Relaxed point defects in AgCu2SbTe4 (I-42m)

Each is one defect in a periodic cell, named by the atoms that it adds and removes. Nearby atoms may have rearranged, and its site needn't be the most stable one. Unless it was free, the lattice is the bulk crystal's, which may come from another functional.

One interstitial H atom (Ag4Cu8HSb4Te16), relaxed in r2SCAN+rVV10 with the lattice free:
33
Lattice="-6.1413 6.1413 0 -6.0418 0.0996 -12.2894 -24.3794 0.1858 -24.4707" pbc="T T T"
Cu -30.594 3.31 -33.604
Cu -33.498 6.214 -33.604
Te -25.75 1.849 -26.27
Te -28.818 4.916 -26.27
Sb -21.46 3.065 -24.615
Te -25.856 4.811 -22.818
Te -23.241 1.284 -22.443
Te -19.822 1.677 -20.182
Te -22.848 4.703 -20.182
Sb -18.243 0.141 -18.408
Ag -21.327 3.198 -18.441
Ag -15.275 3.109 -18.225
Te -19.788 4.737 -16.745
Te -16.757 1.627 -16.497
Cu -15.031 0.176 -15.309
Cu -18.208 3.353 -15.309
Te -13.53 1.782 -14.028
Te -16.602 4.854 -14.028
Ag -18.322 6.203 -12.322
Te -13.784 4.6 -10.719
Te -10.664 1.579 -10.543
H -5.919 0.183 -9.387
Cu -12.261 3.119 -9.27
Cu -15.264 6.123 -9.27
Te -7.792 1.602 -7.777
Te -10.64 4.451 -7.777
Sb -6.039 0.063 -6.167
Te -4.459 1.642 -4.458
Te -7.599 4.643 -4.462
Cu -2.89 0.121 -3.133
Cu -5.98 3.211 -3.133
Ag -6.206 6.037 -0.18
Sb -3.059 3.042 -0.018

One interstitial N atom (Ag8Cu16NSb8Te32), relaxed in r2SCAN+rVV10 with the lattice free:
65
Lattice="-12.258 0.0389 -0.0122 6.0973 6.0974 -12.3546 0.1024 -24.4918 24.7092" pbc="T T T"
Te -1.495 4.609 -10.59
Te 4.407 4.395 -10.056
Cu 0.104 3.115 -9.254
Cu -5.974 3.017 -9.106
Ag -3.041 3.013 -6.277
Ag 3.036 3.025 -6.174
Te -4.595 1.598 -4.517
Te -1.56 -1.572 -4.429
Te 4.463 -1.633 -4.403
Te 1.522 1.51 -4.443
Cu -3.173 -0.01 -3.163
Cu 2.955 -0.079 -3.044
Te -4.783 -1.595 -1.915
Te 1.415 -1.591 -1.686
Sb -2.352 -2.364 -0.8
Sb -9.164 -3.039 -0.009
Ag -6.076 -0.034 -0.049
Ag -5.858 -5.87 0.104
Ag -0.345 -0.357 0.224
N -2.882 -2.894 1.098
Te 4.746 -7.563 1.711
Te 1.508 -4.635 1.72
Te -1.476 -7.604 1.764
Te -4.266 -4.278 1.768
Cu -9.123 -6.068 3.028
Cu -2.97 -6.005 3.101
Te 1.66 -7.685 4.395
Te -4.512 -7.594 4.35
Te -7.582 -4.524 4.35
Te -1.433 -4.593 4.539
Ag -3.072 -9.151 6.078
Sb -6.113 -6.125 6.143
Sb 6.062 -12.265 6.238
Ag 3.093 -9.217 6.186
Sb 0.044 -6.247 6.238
Te -4.487 -10.705 7.837
Te -1.526 -13.835 7.949
Te 1.557 -10.752 7.878
Te 4.578 -13.944 7.951
Cu 2.957 -12.424 9.168
Cu -0.114 -9.352 9.168
Cu -6.096 -9.282 9.192
Cu -3.078 -12.292 9.266
Te -7.681 -10.893 10.439
Te -4.637 -13.801 10.596
Te 1.461 -13.808 10.668
Te -1.499 -10.848 10.668
Sb -9.124 -15.274 12.345
Sb -2.97 -15.279 12.313
Ag -6.119 -12.186 12.306
Te -4.605 -16.914 13.939
Te 1.577 -16.898 14.074
Cu -2.957 -18.266 15.339
Cu -5.957 -15.267 15.339
Cu -12.154 -15.232 15.383
Cu -9.166 -18.181 15.603
Te -1.473 -16.747 16.75
Te -4.383 -19.827 16.78
Te -7.517 -16.692 16.78
Te 1.619 -19.839 16.894
Sb -6.084 -18.394 18.507
Cu -6.08 -21.485 21.621
Cu 0.035 -21.549 21.665
Te -1.477 -23.089 23.023
Te -7.589 -23.044 22.951

One interstitial B atom (Ag8BCu16Sb8Te32), relaxed in r2SCAN+rVV10 with the lattice free:
65
Lattice="-0.0503 12.3277 -0.0051 6.1464 6.1438 -12.1445 -24.7709 0.0904 24.2406" pbc="T T T"
Te 4.578 10.873 -10.457
Te 4.478 16.932 -10.439
Te 3.824 7.731 -7.884
Sb -0.013 6.242 -6.091
Sb -0.01 12.438 -6.141
Ag 2.907 9.466 -5.885
Te -1.532 10.844 -4.417
Te 1.66 13.917 -4.351
Te -1.526 16.934 -4.365
Te 1.528 7.752 -4.243
Cu 0.194 3.175 -3.06
Cu -2.889 6.223 -2.987
Cu 0.056 9.43 -2.997
Cu -2.983 12.408 -3.016
Te -1.377 7.781 -1.667
Te -1.436 13.969 -1.732
Sb -3.109 3.094 -0.019
Sb -3.163 9.17 0.002
Ag -0.055 0.024 0.052
Te -5 13.89 1.461
Te -7.826 10.906 1.614
Te -4.802 7.685 1.75
Cu -3.529 12.229 2.683
Cu -6.406 15.446 2.93
Cu -3.21 6.163 3.025
Cu -6.395 9.267 2.973
Cu -9.403 12.16 3.187
Te -7.881 7.598 4.219
Te -4.745 4.576 4.317
Te -4.775 10.723 4.318
Te -7.891 13.879 4.3
Te -10.749 10.44 4.504
Sb -12.007 12.46 5.932
Ag -9.244 3.212 6.024
Sb -12.389 6.314 6.073
Ag -9.069 9.062 6.202
Te -13.836 11.029 7.563
Te -13.912 16.973 7.759
Te -10.79 7.768 7.899
Te -10.64 13.961 7.864
Cu -15.358 6.274 9.046
Cu -12.294 9.552 8.96
Cu -15.372 12.477 8.987
Cu -12.226 3.176 9.081
Te -13.887 7.992 10.227
Te -10.726 4.737 10.418
Te -10.762 10.974 10.421
Te -13.868 13.982 10.363
Ag -12.605 6.183 11.837
Sb -15.706 9.059 12.072
Ag -18.518 12.335 12.067
Ag -12.482 12.337 12.103
Sb -15.555 15.465 12.089
Te -14.116 10.764 13.665
Te -17.157 13.95 13.862
Te -17.567 7.396 14.48
Cu -15.684 12.237 15.041
Cu -18.735 15.497 15.18
Cu -19.062 9.368 15.439
B -18.853 7.42 16.243
Te -17.181 10.772 16.51
Te -20.286 13.938 16.458
Ag -21.63 3.313 18.152
Te -23.033 4.794 22.508
Te -23.185 11.063 22.592

One interstitial F atom (Ag8Cu16FSb8Te32), relaxed in r2SCAN+rVV10 with the lattice free:
65
Lattice="-12.3556 -0.0247 -0.0168 -6.1489 6.1489 12.1692 0.0826 24.6782 24.3385" pbc="T T T"
Te -10.785 1.488 1.708
Te -4.598 1.515 1.714
Cu -12.304 3.039 3.046
Cu -6.131 3.057 3.032
Ag -9.224 3.064 6.082
Sb -6.127 6.162 6.084
Te -13.93 4.607 7.768
Te -7.706 4.603 7.803
Te -10.767 7.771 7.768
Te -4.576 7.761 7.806
Cu -9.22 6.214 9.059
Cu -3.06 6.203 9.141
Te -7.661 7.685 10.445
Te -13.843 7.683 10.451
Ag -12.292 6.132 12.108
Ag -6.113 6.169 12.151
Sb -9.218 9.26 12.175
Sb -3.06 9.28 12.176
Te -13.797 10.774 13.878
Te -7.586 10.783 13.882
Te -10.754 13.74 13.899
Te -4.562 13.807 13.882
Cu -15.348 12.293 15.215
Cu -9.152 12.275 15.216
Cu -12.274 15.346 15.198
Cu -6.054 15.372 15.216
Te -16.892 10.732 16.514
Te -10.723 10.739 16.516
Te -13.859 13.875 16.548
Te -7.67 13.891 16.522
Sb -18.467 12.307 18.235
Ag -9.209 15.43 18.233
Ag -15.351 15.438 18.251
Sb -12.258 18.478 18.255
Sb -6.09 18.496 18.253
Te -7.689 16.946 19.975
Te -13.861 16.958 19.989
Te -10.737 20.081 19.989
Te -4.531 20.075 19.972
Cu -12.3 15.423 21.301
Cu -6.131 15.43 21.311
Cu -15.348 18.549 21.334
Cu -9.202 18.52 21.301
Cu -12.328 21.569 21.334
Te -16.918 16.957 22.576
Te -10.777 16.998 22.609
Te -7.613 20.03 22.614
Te -13.88 20.1 22.7
Ag -12.319 18.539 24.305
Ag -6.098 18.483 24.32
Sb -9.188 21.588 24.344
Sb -3.196 21.797 24.487
F -4.425 23.025 25.553
Te -13.668 23.123 26.068
Te -7.593 23.117 26.052
Cu -15.275 24.644 27.368
Cu -9.134 24.649 27.37
Te -16.865 23.085 28.662
Te -10.667 23.092 28.685
Te -13.803 26.228 28.717
Te -7.615 26.215 28.703
Ag -15.366 27.72 30.421
Cu -12.291 27.739 33.397
Te -10.723 29.324 34.605
Te -16.885 29.288 34.745

One interstitial C atom (Ag8CCu16Sb8Te32), relaxed in r2SCAN+rVV10 with the lattice free:
65
Lattice="-12.2751 -0.0387 -0.0013 6.1194 -6.1196 12.3627 24.5527 0.0746 24.7255" pbc="T T T"
Cu -2.994 -0.074 2.996
Te 1.332 -1.331 3.836
Te -4.529 -1.563 4.414
C 0.128 -0.127 5.022
Ag 2.678 -2.678 5.972
Ag -3.019 -3.006 6.237
Sb -6.117 -0.033 6.188
Sb 0.703 -0.703 6.96
Te 4.484 -1.481 7.882
Te -1.707 -1.499 8.124
Cu 6.032 -2.998 9.223
Cu -0.109 -3.091 9.375
Te 4.584 -4.584 10.61
Te 1.504 -1.504 10.604
Te 7.539 -1.445 10.585
Te -1.543 -4.687 10.72
Sb 9.229 -2.908 12.314
Sb 3.045 -3.045 12.38
Ag 0.017 -6.122 12.455
Ag 6.123 -0.017 12.455
Te 7.727 -4.582 13.965
Te 1.548 -4.619 14.168
Te 4.62 -1.547 14.168
Te 10.839 -1.478 14.16
Cu -2.875 -6.05 15.223
Cu 6.194 -3.125 15.359
Cu 12.297 -3.051 15.536
Cu 15.365 0.017 15.536
Cu 9.315 -0.013 15.585
Te 4.86 -4.859 16.736
Te 10.684 -4.55 16.844
Te 7.683 -1.59 16.777
Te 13.896 -1.582 16.866
Ag 3.301 -3.3 18.459
Ag 9.126 -3.1 18.599
Sb 6.153 -0.002 18.551
Sb 12.288 0.026 18.601
Te 13.781 -4.44 20.242
Te 16.754 -1.467 20.242
Te 10.644 -1.495 20.297
Te 7.619 -4.412 20.487
Cu 12.202 -2.995 21.639
Cu 9.211 -6.011 21.737
Cu 15.182 -5.937 21.729
Cu 18.251 -2.868 21.729
Te 13.773 -1.459 22.938
Te 19.878 -1.344 22.947
Te 16.852 -4.537 23.022
Te 10.807 -4.576 23.082
Ag 18.387 -6.073 24.716
Sb 15.307 -2.993 24.749
Sb 21.342 -3.034 24.677
Te 23.016 -1.533 26.328
Te 13.888 -4.697 26.487
Te 19.911 -4.644 26.523
Te 17.011 -1.574 26.487
Cu 12.17 -3.244 27.585
Cu 18.447 -3.121 27.948
Te 22.984 -4.49 29.207
Te 16.773 -4.459 29.335
Te 26.034 -4.409 32.608
Te 19.929 -4.449 32.66
Cu 27.551 -5.956 33.948
Cu 21.428 -6.007 34.002
Ag 18.381 -6.067 37.043

One interstitial S atom (Ag8Cu16SSb8Te32), relaxed in r2SCAN+rVV10 with the lattice free:
65
Lattice="-12.3528 0.0197 0.0677 6.119 -6.1603 12.1959 24.5705 0.0651 24.3777" pbc="T T T"
Cu -3.043 -0.015 3.012
Te 1.916 -1.73 3.915
Te -4.595 -1.517 4.377
S 0.735 -1.725 6.035
Ag -3.036 -3.01 6.133
Sb -6.197 0.033 6.134
Te 4.498 -1.479 7.793
Te -1.87 -1.478 8.15
Cu -6.325 -3.086 9.108
Cu -0.132 -3.09 9.157
Te 1.405 -1.495 10.439
Te -1.681 -4.626 10.471
Te 4.563 -4.645 10.463
Te 7.428 -1.546 10.508
Ag -6.23 -6.128 12.245
Ag -0.082 -6.059 12.184
Sb 3.023 -3.021 12.178
Sb 9.168 -3.014 12.153
Ag 5.868 0.01 12.157
Te 1.499 -4.621 13.908
Te 7.666 -4.611 13.889
Te 10.817 -1.516 13.889
Te 4.532 -1.48 14.018
Cu -2.957 -5.955 15.22
Cu 6.186 -3.006 15.223
Cu 9.261 0.041 15.177
Cu 0.063 -3.009 15.271
Te 4.551 -4.527 16.476
Te 13.934 -1.464 16.531
Te 7.687 -1.441 16.545
Te 10.796 -4.453 16.581
Ag 3.032 -3.092 18.312
Ag 9.148 -3.013 18.282
Sb 12.271 0.004 18.261
Sb 5.662 -5.86 18.681
Te 13.771 -4.526 20.002
Te 10.625 -1.46 20.041
Te 16.787 -1.468 19.995
Te 7.579 -4.404 20.085
Cu 9.044 -6.094 21.317
Cu 12.181 -3.021 21.318
Cu 21.45 0.055 21.318
Cu 18.331 -2.964 21.364
Cu 15.086 -6.071 21.541
Te 10.603 -4.547 22.634
Te 13.685 -1.442 22.639
Te 16.819 -4.569 22.667
Te 19.86 -1.4 22.665
Sb 21.458 -2.971 24.35
Ag 6.058 -6.096 24.398
Sb 15.302 -2.97 24.367
Te 13.795 -4.751 25.908
Te 19.932 -4.583 26.061
Te 23.118 -1.504 26.106
Te 16.926 -1.426 26.099
Cu 12.385 -3.127 27.234
Cu 18.45 -3.004 27.421
Cu 21.557 -5.984 27.455
Te 16.886 -4.567 28.72
Te 23.104 -4.405 28.725
Sb 12.178 -6.091 30.507
Ag 15.435 -3.17 30.549
Te 19.868 -4.476 32.146
Te 26.05 -4.542 32.2
Cu 21.338 -6.076 33.489
